Relaxed structures from a DFT study of the reaction Si-N + H2O → Si-OH + H-N of one molecule with one Si-N bond in silicon-rich hydrogenated amorphous silicon nitride (SiN:H) with 13% H (modelled as Si52N56H16)

They can include metastable forms, forms that only their symmetry keeps from distorting, and reference structures, such as a clean host or a free molecule. Many lattices were held, and may come from another functional. Learned potentials proposed many of the starting structures, and made any amorphous part.

A cell of the film after the reaction (18 H, 56 N, 1 O and 52 Si atoms), relaxed in r2SCAN+rVV10:
127
Lattice="11.4863 -0.1544 0.0192 -0.1547 11.3908 0.1011 0.0189 0.1016 11.1727" pbc="T T T"
H 3.88 7.93 0.09
N 4.751 5.531 0.219
Si 5.032 3.779 0.445
Si 2.089 3.171 0.558
H 7.365 6.183 0.789
N 8.926 10.399 0.771
H 5.722 8.9 0.894
Si 0.839 9.985 0.914
N 1.511 1.576 0.954
N -0.03 6.63 1.022
H 4.374 10.342 1.009
Si 4.567 7.049 1.058
Si 9.429 8.824 1.24
N 6.084 8.03 1.314
N 7.93 1.471 1.509
Si 10.427 5.168 1.685
N 11.076 8.965 1.725
Si 8.07 11.227 2.03
N 4.746 3.406 2.111
N 2.008 3.888 2.084
H 8.219 5.603 2.248
Si 0.357 7.699 2.324
N 1.792 10.598 2.284
Si 4.911 10.816 2.318
H 7.528 3.821 2.411
N 6.603 10.377 2.411
Si 1.796 0.888 2.595
N 9.118 5.668 2.734
N 8.604 8.343 2.685
Si 4.827 1.741 2.773
N 1.998 7.948 2.777
Si 6.946 8.726 2.783
Si 7.763 2.456 2.897
Si 0.493 4.119 2.896
Si 3.47 4.396 2.87
Si 3.357 6.796 2.929
H 8.913 11.179 3.234
N 3.246 1.38 3.548
Si 2.316 9.532 3.521
N 4.071 9.819 3.577
N 6.31 1.901 3.683
Si 9.318 7.084 3.693
N 11.04 7.107 3.773
N 0.524 0.973 3.877
N 9.152 2.299 3.911
Si 10.924 2.243 4.05
N 1.135 4.875 4.346
N 6.411 8.366 4.344
N 4.037 7.197 4.459
H 6.651 5.79 4.678
Si 4.789 8.746 4.715
H 8.942 2.767 4.798
Si 2.631 4.002 4.941
Si 0.407 6.327 4.904
N 1.41 9.825 5.062
Si 3.17 1.762 5.286
N 8.695 7.258 5.309
Si 6.359 2.023 5.37
Si 6.997 7.067 5.362
Si 0.727 11.394 5.423
N 10.979 2.745 5.733
H 6.851 3.377 5.741
N 1.631 7.195 5.687
H 7.333 1.024 5.873
N 4.786 1.626 5.942
Si 3.28 6.636 5.895
N 10.692 5.783 6.083
N 3.18 4.952 6.233
N 2.131 0.786 6.298
Si 1.142 8.646 6.392
N 4.655 9.093 6.41
N 10.81 11.266 6.532
Si 9.823 7.183 6.645
Si 11.241 4.255 6.668
H 5.101 9.953 6.728
N 10.911 8.525 6.83
Si 10.777 1.527 6.921
N 6.415 7.027 7.004
Si 4.767 7.595 7.317
Si 1.906 5.04 7.427
H 8.26 4.126 7.537
Si 4.977 1.325 7.643
H 10.365 4.1 7.825
Si 10.789 9.994 7.811
H 7.576 11.259 7.77
Si 2.012 1.224 8.018
N 9.488 1.817 8.044
N 1.924 8.634 8.007
H 4.954 11.273 8.038
N 0.517 2.069 8.081
N 6.455 2.092 8.176
N 7.625 4.606 8.168
Si 7.478 6.337 8.237
N 9.012 7.158 8.194
N 3.555 1.979 8.313
Si 7.915 1.143 8.377
Si 2.347 7.009 8.589
N 2.14 4.145 8.869
N 4.942 4.421 8.902
N 4.096 7.151 8.901
Si 6.459 3.636 8.984
Si 1.257 9.841 9.101
Si 3.592 3.403 9.235
N 9.627 9.905 9.165
Si 10.764 2.198 9.256
N 1.877 0.104 9.392
Si 9.692 8.102 9.562
Si 5.053 5.974 9.707
N 6.668 6.492 9.703
N 1.286 6.375 9.882
N 10.958 3.737 9.993
N 8.098 0.894 10.072
Si 1.073 4.624 10.125
O 6.675 8.894 10.143
N 10.801 0.912 10.396
H 8.846 5.233 10.368
Si 9.31 11.182 10.411
H 6.96 9.76 10.472
Si 0.262 7.518 10.616
N 1.172 9.041 10.688
N 6.507 3.273 10.759
Si 0.919 0.598 10.86
N 3.644 3.141 10.928
Si 9.566 4.111 11.005
Si 7.225 7.498 11.042
Si 7.923 2.3 11.136
N 8.924 7.932 11.094

A cell of the film with the gas or its products, at a minimum along the reaction's path (18 H, 56 N, 1 O and 52 Si atoms), relaxed in r2SCAN+rVV10:
127
Lattice="11.4863 -0.1544 0.0192 -0.1547 11.3908 0.1011 0.0189 0.1016 11.1727" pbc="T T T"
N 4.799 5.572 0.199
Si 7.341 6.977 0.23
Si 5.042 3.834 0.464
Si 2.112 3.245 0.587
H 2.517 6.565 0.598
Si 3.936 6.944 0.849
N 8.935 10.449 0.814
H 7.571 5.667 0.855
H 5.774 8.512 0.871
Si 0.865 10.044 0.942
N 1.52 1.649 0.979
H 4.33 10.498 1.044
N -0.051 6.7 1.067
Si 9.427 8.882 1.296
N 6.415 7.891 1.382
N 7.921 1.515 1.534
N 11.091 9.024 1.73
Si 10.447 5.225 1.751
N 4.779 3.469 2.131
N 2.054 3.949 2.122
Si 8.048 11.263 2.06
N 1.793 10.666 2.322
Si 4.928 10.869 2.337
H 7.546 3.857 2.406
Si 0.375 7.775 2.367
N 6.6 10.397 2.432
Si 1.813 0.957 2.625
H 8.255 5.387 2.626
Si 4.859 1.796 2.798
N 2.004 8.027 2.85
N 8.689 8.429 2.786
Si 6.997 8.739 2.784
Si 7.784 2.499 2.923
Si 0.539 4.181 2.929
Si 3.523 4.476 2.901
N 9.186 5.704 2.879
Si 3.407 6.902 2.958
H 8.886 11.25 3.27
N 3.266 1.448 3.574
Si 2.331 9.608 3.561
N 4.082 9.897 3.614
N 6.336 1.983 3.724
Si 9.358 7.165 3.779
N 11.074 7.191 3.826
N 0.542 1.042 3.917
N 9.181 2.376 3.929
Si 10.952 2.313 4.082
N 1.166 4.94 4.382
N 6.454 8.448 4.386
N 4.083 7.276 4.487
Si 4.83 8.833 4.734
H 8.968 2.86 4.807
H 6.656 5.868 4.787
Si 0.44 6.395 4.938
Si 2.672 4.069 4.963
N 1.422 9.902 5.102
Si 3.194 1.828 5.309
Si 0.897 0.075 5.363
Si 6.382 2.12 5.408
Si 7.017 7.16 5.431
N 8.716 7.325 5.388
N 1.662 7.271 5.716
N 10.998 2.81 5.769
H 6.843 3.483 5.786
H 7.377 1.14 5.91
Si 3.307 6.707 5.901
N 4.812 1.689 5.97
N 10.731 5.852 6.13
N 2.152 0.861 6.331
N 3.213 5.027 6.256
Si 1.158 8.722 6.413
N 4.667 9.176 6.435
N 10.983 -0.063 6.483
Si 11.272 4.316 6.696
Si 9.854 7.241 6.703
H 5.104 10.041 6.753
N 10.931 8.587 6.876
Si 10.799 1.595 6.959
N 6.426 7.136 7.092
Si 4.76 7.677 7.328
Si 1.933 5.097 7.44
Si 4.998 1.402 7.668
H 7.596 11.331 7.791
H 10.415 4.173 7.875
H 8.483 4.334 7.889
Si 10.785 10.047 7.865
Si 2.038 1.295 8.05
N 1.939 8.714 8.028
N 9.509 1.888 8.079
N 0.541 2.136 8.121
H 4.971 11.352 8.082
N 6.483 2.166 8.194
N 3.58 2.066 8.335
N 7.63 4.741 8.271
Si 7.488 6.476 8.335
N 9.04 7.222 8.254
Si 7.938 1.212 8.405
Si 2.296 7.067 8.584
N 2.17 4.236 8.902
N 4.986 4.516 8.9
N 4.078 7.216 8.918
Si 6.481 3.698 9.005
Si 1.26 9.908 9.137
N 9.593 9.939 9.216
Si 10.784 2.232 9.298
Si 3.622 3.492 9.257
N 1.907 0.166 9.416
Si 9.661 8.155 9.64
Si 5.092 6.062 9.726
N 1.162 6.439 9.816
N 6.666 6.791 9.809
N 8.114 0.965 10.098
N 10.982 3.753 10.057
Si 1.073 4.692 10.144
H 8.957 5.279 10.345
H 4.07 8.423 10.264
N 10.814 0.934 10.418
Si 9.298 11.227 10.457
Si 0.227 7.59 10.655
N 1.176 9.093 10.708
N 6.516 3.334 10.775
Si 0.942 0.655 10.891
N 3.659 3.196 10.942
Si 9.594 4.152 11.062
N 8.832 7.963 11.149
Si 7.923 2.354 11.169
O 4.206 8.471 11.232

A cell of the film after the reaction (18 H, 56 N, 1 O and 52 Si atoms), relaxed in r2SCAN+rVV10:
127
Lattice="11.4863 -0.1544 0.0192 -0.1547 11.3908 0.1011 0.0189 0.1016 11.1727" pbc="T T T"
N 4.85 5.598 0.235
Si 7.371 6.838 0.197
H 3.002 7.17 0.401
Si 5.053 3.863 0.463
Si 2.114 3.255 0.58
H 7.685 5.493 0.704
N 8.944 10.465 0.803
Si 4.434 7.209 0.938
Si 0.838 10.056 0.936
N 1.519 1.657 0.97
H 4.117 10.552 1.021
N -0.059 6.699 1.067
Si 9.405 8.895 1.296
N 7.863 1.485 1.499
N 6.403 7.37 1.646
Si 10.436 5.225 1.739
N 11.068 9.018 1.71
Si 7.949 11.217 1.993
N 4.786 3.478 2.132
N 2.048 3.962 2.113
H 6.426 6.524 2.234
N 6.506 10.253 2.21
N 1.75 10.671 2.326
Si 4.85 10.829 2.264
H 7.545 3.821 2.413
Si 0.364 7.778 2.357
Si 1.802 0.965 2.617
H 8.275 5.288 2.702
Si 4.852 1.781 2.77
N 1.992 8.035 2.82
N 8.655 8.46 2.779
Si 6.946 8.68 2.771
Si 7.777 2.447 2.906
Si 0.532 4.188 2.919
Si 3.521 4.517 2.862
N 9.177 5.724 2.867
Si 3.421 6.952 2.895
H 8.662 11.208 3.281
N 3.261 1.449 3.554
Si 2.298 9.61 3.556
N 4.05 9.899 3.595
N 6.33 1.927 3.704
Si 9.34 7.187 3.77
N 11.056 7.218 3.819
N 0.537 1.05 3.912
N 9.181 2.338 3.9
Si 10.95 2.316 4.072
N 1.148 4.958 4.368
N 6.423 8.481 4.385
N 4.046 7.284 4.478
Si 4.789 8.839 4.731
H 8.951 2.8 4.787
H 6.642 5.913 4.75
Si 2.668 4.1 4.936
Si 0.419 6.408 4.928
N 1.406 9.905 5.103
Si 3.181 1.848 5.286
Si 0.889 0.082 5.359
Si 6.361 2.134 5.385
Si 6.998 7.194 5.43
N 8.698 7.351 5.38
H 6.807 3.514 5.72
N 1.637 7.275 5.72
N 10.979 2.824 5.757
H 7.375 1.185 5.904
Si 3.288 6.718 5.898
N 4.796 1.709 5.955
N 10.703 5.861 6.114
N 2.144 0.878 6.316
N 3.192 5.037 6.25
Si 1.144 8.726 6.419
N 4.643 9.185 6.431
N 10.972 -0.056 6.476
Si 11.258 4.331 6.691
Si 9.838 7.252 6.699
H 5.079 10.051 6.746
Si 10.79 1.605 6.946
N 10.916 8.595 6.877
N 6.409 7.147 7.082
Si 4.737 7.686 7.336
Si 1.92 5.122 7.443
Si 4.986 1.417 7.653
H 8.432 4.305 7.794
H 7.59 11.348 7.76
H 10.402 4.184 7.869
Si 10.771 10.054 7.862
Si 2.033 1.308 8.038
N 1.924 8.723 8.032
N 9.502 1.899 8.067
N 0.534 2.145 8.104
H 4.959 11.366 8.058
N 6.471 2.179 8.175
N 7.615 4.733 8.226
N 9.021 7.228 8.248
N 3.572 2.077 8.332
Si 7.474 6.463 8.31
Si 7.928 1.224 8.383
Si 2.312 7.086 8.616
N 2.158 4.242 8.896
N 4.968 4.533 8.905
N 4.076 7.243 8.934
Si 6.464 3.712 8.99
Si 1.249 9.921 9.131
N 9.576 9.938 9.213
Si 10.782 2.24 9.284
Si 3.614 3.505 9.255
N 1.9 0.178 9.408
Si 9.62 8.161 9.647
Si 5.064 6.08 9.744
N 1.178 6.448 9.848
N 6.674 6.739 9.791
N 8.104 0.964 10.075
N 10.996 3.745 10.061
Si 1.078 4.7 10.148
H 9.012 5.273 10.261
N 10.807 0.939 10.4
Si 9.291 11.237 10.441
H 4.357 8.837 10.509
Si 0.221 7.597 10.662
N 1.164 9.109 10.703
N 6.512 3.334 10.752
Si 0.934 0.667 10.882
N 3.664 3.224 10.943
Si 9.595 4.154 11.039
Si 7.905 2.351 11.144
N 8.751 7.983 11.163
O 4.971 8.626 11.227
